Relaxed surfaces of NdOsSi3 (I4mm)

Miller indices refer to the conventional cell with roughly a = 4.2 Å, c = 9.9 Å. A slab's termination, or an adsorbate's site, needn't be the most stable one. Unless it was free, the lattice is the bulk crystal's, which may come from another functional.

A (100) slab with Nd2Si8 beyond the crystal's formula (Nd6Os4Si20), relaxed in r2SCAN:
30
Lattice="4.2411 0 0 0 9.9418 0 0 0 26.1227" pbc="T T F"
Si 0 6.414 7.66
Si 2.121 2.725 7.763
Si 0 3.959 7.836
Nd 0 0.234 7.927
Si 2.121 7.563 7.949
Os 2.121 1.518 9.871
Si 0 7.572 9.864
Si 2.121 9.096 9.879
Si 0 2.595 10.031
Nd 2.121 4.936 9.996
Si 2.121 2.571 12.009
Si 0 4.174 12.025
Os 0 6.527 11.964
Nd 0 9.914 12.044
Si 2.121 7.571 12.075
Si 0 2.6 14.048
Nd 2.121 4.943 14.079
Si 0 7.542 14.114
Si 2.121 9.145 14.098
Os 2.121 1.557 14.158
Si 2.121 7.565 16.092
Nd 0 9.907 16.127
Si 0 4.125 16.244
Si 2.121 2.601 16.259
Os 0 6.489 16.251
Si 0 2.592 18.174
Nd 2.121 5.205 18.196
Si 2.121 8.93 18.286
Si 0 7.696 18.359
Si 2.121 1.443 18.463

A (100) slab with Nd4Si4 beyond the crystal's formula (Nd14Os10Si34), relaxed in r2SCAN:
58
Lattice="8.4821 0 0 0 9.9418 0 0 0 28.2432" pbc="T T F"
Si 3.025 2.877 7.996
Si 5.457 2.877 7.996
Nd 4.241 0.056 8.156
Nd 0 0.23 8.204
Os 2.088 1.475 9.815
Os 6.394 1.475 9.815
Si 0 7.624 9.839
Si 4.241 7.611 9.881
Nd 2.141 4.977 9.983
Nd 6.341 4.977 9.983
Si 2.119 9.05 10.015
Si 6.363 9.05 10.015
Si 4.241 2.532 10.114
Si 0 2.555 10.134
Si 2.012 2.523 11.981
Si 6.47 2.523 11.981
Si 4.241 4.116 11.987
Si 0 4.158 12.004
Os 0 6.503 11.974
Os 4.241 6.471 11.983
Si 2.129 7.536 12.043
Si 6.353 7.536 12.043
Nd 0 9.875 12.092
Nd 4.241 9.882 12.074
Os 2.108 1.515 14.122
Os 6.374 1.515 14.122
Si 4.241 2.54 14.122
Si 0 2.569 14.122
Nd 2.123 4.874 14.122
Nd 6.36 4.874 14.122
Si 0 7.47 14.122
Si 4.241 7.506 14.122
Si 2.134 9.114 14.122
Si 6.348 9.114 14.122
Si 0 4.158 16.24
Si 2.129 7.536 16.2
Si 6.353 7.536 16.2
Nd 0 9.875 16.151
Nd 4.241 9.882 16.169
Si 2.012 2.523 16.262
Si 6.47 2.523 16.262
Si 4.241 4.116 16.256
Os 0 6.503 16.269
Os 4.241 6.471 16.26
Si 4.241 2.532 18.129
Si 0 2.555 18.109
Si 2.119 9.05 18.228
Si 6.363 9.05 18.228
Nd 2.141 4.977 18.26
Nd 6.341 4.977 18.26
Os 2.088 1.475 18.428
Os 6.394 1.475 18.428
Si 0 7.624 18.404
Si 4.241 7.611 18.362
Nd 0 0.23 20.039
Nd 4.241 0.056 20.087
Si 3.025 2.877 20.247
Si 5.457 2.877 20.247

A (100) slab with Nd4Si6 beyond the crystal's formula (Nd12Os8Si30), relaxed in r2SCAN:
50
Lattice="8.4821 0 0 0 9.9418 0 0 0 26.1227" pbc="T T F"
Si 7.27 2.842 8.016
Si 1.211 2.875 8.012
Nd 0.07 0.042 8.079
Nd 4.138 0.207 8.153
Si 2.162 7.595 8.255
Os 6.327 1.468 9.827
Os 2.152 1.562 9.84
Si 0.124 7.609 9.842
Si 4.13 7.617 9.837
Si 6.351 9.045 9.892
Nd 6.373 4.949 10.008
Nd 2.116 5.014 9.961
Si 8.463 2.533 10.132
Si 2.105 9.181 10.066
Si 4.262 2.547 10.152
Os 0.002 6.502 11.936
Os 4.236 6.514 11.947
Si 6.364 7.582 11.935
Si 2.224 2.513 12.025
Si 6.255 2.477 11.997
Si 0.007 4.146 11.962
Si 4.232 4.145 12.027
Si 2.116 7.565 12.105
Nd 0.005 9.891 12.076
Nd 4.229 9.875 12.111
Si 0.005 2.594 14.018
Nd 2.116 4.92 14.047
Nd 6.373 4.904 14.012
Si 4.348 7.448 14.126
Si 8.378 7.484 14.098
Si 6.37 9.116 14.095
Os 2.119 1.531 14.186
Os 6.367 1.543 14.176
Si 4.239 2.611 14.187
Si 2.113 9.117 14.16
Si 2.14 7.504 15.991
Si 6.341 7.518 15.971
Si 0.016 4.211 16.056
Nd 4.23 9.92 16.114
Nd 0.004 0.043 16.161
Si 4.251 4.074 16.231
Si 1.996 2.638 16.281
Si 6.472 2.647 16.286
Os 4.276 6.439 16.295
Os 8.45 6.533 16.283
Si 8.441 2.624 17.868
Nd 2.051 5.013 18.044
Nd 6.464 5.178 17.97
Si 0.91 7.846 18.11
Si 3.333 7.813 18.107

A (100) slab with Nd2Si4 beyond the crystal's formula (Nd6Os4Si16), relaxed in r2SCAN:
26
Lattice="4.2411 0 0 0 9.9418 0 0 0 26.1227" pbc="T T F"
Si 2.121 2.511 7.751
Si 0 3.665 7.808
Nd 0 0.296 8.058
Si 0 7.686 9.804
Nd 2.121 4.935 9.862
Os 2.121 1.507 9.974
Si 0 2.597 10.046
Si 2.121 9.101 9.968
Os 0 6.581 11.931
Si 0 4.235 11.992
Si 2.121 7.614 12.005
Nd 0 0.02 12.088
Si 2.121 2.621 12.055
Nd 2.121 4.991 14.034
Si 0 2.643 14.118
Si 0 7.592 14.067
Si 2.121 9.206 14.13
Os 2.121 1.61 14.191
Os 0 6.477 16.149
Si 2.121 7.568 16.077
Si 0 4.131 16.155
Si 2.121 2.715 16.318
Nd 0 9.906 16.26
Nd 2.121 5.267 18.064
Si 2.121 8.636 18.314
Si 0 7.482 18.372

A (100) slab with Nd4Si10 beyond the crystal's formula (Nd12Os8Si34), relaxed in r2SCAN:
54
Lattice="8.4821 0 0 0 9.9418 0 0 0 26.1227" pbc="T T F"
Si 2.119 2.542 7.776
Si 6.364 2.46 7.771
Si 4.265 3.651 7.828
Si 8.456 3.667 7.822
Nd 0.103 0.261 8.003
Nd 4.136 0.26 8.002
Si 2.13 7.657 8.212
Si 0.148 7.656 9.779
Si 4.117 7.65 9.797
Nd 6.358 4.9 9.911
Nd 2.125 4.983 9.865
Si 6.359 9.044 9.86
Os 6.359 1.45 9.974
Os 2.118 1.585 10.013
Si 4.264 2.58 10.045
Si 8.454 2.586 10.024
Si 2.123 9.223 10.031
Os 0.013 6.584 11.892
Os 4.227 6.581 11.918
Si 6.369 2.603 12.048
Si 4.236 4.229 12.021
Si 8.481 4.238 11.994
Si 6.359 7.6 11.955
Nd 0.005 0.038 12.074
Nd 4.239 0.018 12.088
Si 2.118 2.653 12.1
Si 2.121 7.63 12.086
Si 0 2.659 14.037
Nd 2.115 5.009 14.049
Nd 6.364 4.989 14.034
Si 0.002 7.624 14.023
Si 4.233 7.574 14.075
Si 2.122 9.209 14.129
Si 6.366 9.2 14.102
Os 2.108 1.613 14.231
Os 6.376 1.61 14.205
Si 4.243 2.629 14.168
Si 8.479 4.252 16.091
Os 4.243 6.421 16.148
Os 0.002 6.556 16.109
Si 2.148 7.557 16.098
Si 6.338 7.551 16.077
Nd 4.245 9.87 16.211
Nd 8.478 0.012 16.258
Si 1.972 2.685 16.344
Si 6.485 2.679 16.326
Si 4.244 4.073 16.262
Si 8.473 2.686 17.91
Nd 2.018 5.232 18.12
Nd 6.467 5.231 18.121
Si 0.001 7.513 18.347
Si 2.147 8.638 18.301
Si 6.338 8.622 18.295
Si 4.239 7.431 18.352

A (100) slab with Nd2Si6 beyond the crystal's formula (Nd6Os4Si18), relaxed in r2SCAN:
28
Lattice="4.2411 0 0 0 9.9418 0 0 0 26.1227" pbc="T T F"
Si 2.121 2.481 7.789
Si 0 3.646 7.819
Nd 0 0.212 7.98
Si 2.121 7.622 8.217
Si 0 7.516 9.679
Nd 2.121 4.953 9.874
Os 2.121 1.544 10.028
Si 0 2.593 10.037
Si 2.121 9.184 9.98
Os 0 6.601 11.891
Si 0 4.261 12.01
Si 2.121 7.63 12.029
Nd 0 0.043 12.086
Si 2.121 2.661 12.095
Nd 2.121 5.014 14.036
Si 0 7.632 14.027
Si 0 2.66 14.093
Si 2.121 9.232 14.113
Os 2.121 1.63 14.232
Si 0 4.213 16.142
Os 0 6.515 16.095
Si 2.121 7.564 16.085
Nd 0 9.923 16.249
Si 2.121 2.545 16.444
Si 0 2.651 17.905
Nd 2.121 5.183 18.142
Si 0 7.452 18.334
Si 2.121 8.617 18.303

A (100) slab with Nd4Si2 beyond the crystal's formula (Nd14Os10Si32), relaxed in r2SCAN:
56
Lattice="8.4821 0 0 0 9.9418 0 0 0 28.2432" pbc="T T F"
Nd 2.03 5.137 8.173
Nd 6.452 5.137 8.173
Si 0 2.575 8.267
Os 4.241 6.445 9.827
Si 2.015 2.627 9.851
Si 6.467 2.627 9.851
Si 4.241 4.109 9.921
Os 0 6.521 9.872
Si 2.139 7.579 9.944
Si 6.343 7.579 9.944
Nd 0 9.93 10.013
Si 0 4.21 10.066
Nd 4.241 9.872 10.087
Os 2.112 1.534 11.968
Os 6.37 1.534 11.968
Si 4.241 2.584 11.975
Si 4.241 7.501 11.971
Si 0 7.552 12.007
Si 2.115 9.121 12.019
Si 6.367 9.121 12.019
Si 0 2.589 12.082
Nd 2.121 4.936 12.066
Nd 6.361 4.936 12.066
Si 2.142 2.517 14.122
Si 6.34 2.517 14.122
Si 4.241 4.14 14.122
Si 0 4.162 14.122
Os 0 6.504 14.122
Os 4.241 6.496 14.122
Si 2.123 7.553 14.122
Si 6.359 7.553 14.122
Nd 0 9.895 14.122
Nd 4.241 9.876 14.122
Si 0 2.589 16.161
Nd 2.121 4.936 16.177
Nd 6.361 4.936 16.177
Si 0 7.552 16.236
Si 2.115 9.121 16.224
Si 6.367 9.121 16.224
Os 2.112 1.534 16.275
Os 6.37 1.534 16.275
Si 4.241 2.584 16.268
Si 4.241 7.501 16.272
Si 0 4.21 18.177
Nd 0 9.93 18.23
Nd 4.241 9.872 18.156
Si 4.241 4.109 18.322
Si 2.139 7.579 18.299
Si 6.343 7.579 18.299
Si 2.015 2.627 18.392
Si 6.467 2.627 18.392
Os 4.241 6.445 18.416
Os 0 6.521 18.372
Si 0 2.575 19.976
Nd 2.03 5.137 20.071
Nd 6.452 5.137 20.071

A (100) slab with Nd2 beyond the crystal's formula (Nd7Os5Si15), relaxed in r2SCAN:
27
Lattice="4.2411 0 0 0 9.9418 0 0 0 28.2432" pbc="T T F"
Nd 0 0.194 8.208
Os 2.121 1.478 9.827
Si 0 2.615 9.938
Si 0 7.609 9.852
Si 2.121 9.075 10.005
Nd 2.121 4.921 10.062
Si 2.121 2.546 11.968
Si 0 4.148 12.013
Os 0 6.507 11.989
Si 2.121 7.559 12.023
Nd 0 9.906 12.07
Os 2.121 1.547 14.122
Si 0 2.594 14.122
Nd 2.121 4.924 14.122
Si 0 7.52 14.122
Si 2.121 9.146 14.122
Si 0 4.148 16.23
Si 2.121 7.559 16.221
Nd 0 9.906 16.174
Si 2.121 2.546 16.276
Os 0 6.507 16.254
Nd 2.121 4.921 18.181
Si 2.121 9.075 18.238
Si 0 2.615 18.305
Os 2.121 1.478 18.416
Si 0 7.609 18.391
Nd 0 0.194 20.035

A (100) slab with Nd2Si8 beyond the crystal's formula (Nd10Os8Si32), relaxed in r2SCAN:
50
Lattice="8.4821 0 0 0 9.9418 0 0 0 24.0021" pbc="T T F"
Si 2.177 2.666 7.735
Si 6.305 2.666 7.735
Si 4.241 4.129 7.735
Si 0 3.917 7.809
Si 0 6.481 7.754
Os 4.241 6.485 7.811
Si 2.195 7.583 7.768
Si 6.287 7.583 7.768
Nd 4.241 0.038 7.901
Nd 0 0.117 7.904
Os 2.112 1.539 9.879
Os 6.37 1.539 9.879
Si 4.241 2.61 9.884
Nd 2.148 4.944 9.924
Nd 6.334 4.944 9.924
Si 4.241 7.513 9.859
Si 0 7.583 9.904
Si 2.117 9.12 9.865
Si 6.365 9.12 9.865
Si 0 2.607 9.996
Si 2.16 2.573 12.001
Si 6.322 2.573 12.001
Si 0 4.185 12.001
Si 4.241 4.196 12.001
Os 0 6.524 12.001
Os 4.241 6.543 12.001
Si 2.121 7.574 12.001
Si 6.362 7.574 12.001
Nd 0 9.934 12.001
Nd 4.241 9.908 12.001
Si 0 2.607 14.006
Os 2.112 1.539 14.123
Os 6.37 1.539 14.123
Si 4.241 2.61 14.118
Nd 2.148 4.944 14.078
Nd 6.334 4.944 14.078
Si 4.241 7.513 14.144
Si 0 7.583 14.098
Si 2.117 9.12 14.137
Si 6.365 9.12 14.137
Nd 4.241 0.038 16.101
Nd 0 0.117 16.098
Si 0 3.917 16.193
Si 0 6.481 16.248
Os 4.241 6.485 16.191
Si 2.195 7.583 16.234
Si 6.287 7.583 16.234
Si 2.177 2.666 16.267
Si 6.305 2.666 16.267
Si 4.241 4.129 16.268

A (100) slab with Nd2Si4 beyond the crystal's formula (Nd12Os10Si34), relaxed in r2SCAN:
56
Lattice="8.4821 0 0 0 9.9418 0 0 0 28.2432" pbc="T T F"
Nd 0 0.035 8.109
Si 1.209 2.859 8.068
Si 7.273 2.859 8.068
Si 0 7.644 9.835
Os 2.15 1.509 9.862
Os 6.332 1.509 9.862
Si 4.241 7.611 9.923
Si 2.222 9.093 9.917
Si 6.26 9.093 9.917
Nd 2.137 5.031 9.975
Nd 6.345 5.031 9.975
Si 4.241 2.56 10.108
Si 0 2.483 10.165
Os 0 6.484 11.926
Si 2.255 2.539 11.991
Si 6.228 2.539 11.991
Si 0 4.132 11.975
Si 4.241 4.161 12.021
Os 4.241 6.502 12.048
Si 2.121 7.563 12.038
Si 6.361 7.563 12.038
Nd 0 9.858 12.04
Nd 4.241 9.89 12.068
Si 0 2.55 14.03
Os 2.121 1.528 14.122
Os 6.362 1.528 14.122
Nd 2.121 4.894 14.122
Nd 6.362 4.894 14.122
Si 0 7.506 14.066
Si 2.121 9.128 14.122
Si 6.362 9.128 14.122
Si 4.241 2.55 14.213
Si 4.241 7.506 14.177
Si 0 4.161 16.222
Os 0 6.502 16.195
Si 2.12 7.563 16.206
Si 6.362 7.563 16.206
Nd 0 9.89 16.175
Nd 4.241 9.858 16.203
Si 1.986 2.539 16.253
Si 6.496 2.539 16.253
Si 4.241 4.132 16.269
Os 4.241 6.484 16.317
Si 4.241 2.483 18.078
Si 0 2.56 18.135
Nd 2.104 5.031 18.268
Nd 6.379 5.031 18.268
Si 0 7.611 18.321
Si 2.019 9.093 18.326
Si 6.463 9.093 18.326
Os 2.091 1.509 18.381
Os 6.391 1.509 18.381
Si 4.241 7.644 18.408
Nd 4.241 0.035 20.135
Si 3.032 2.859 20.176
Si 5.451 2.859 20.176
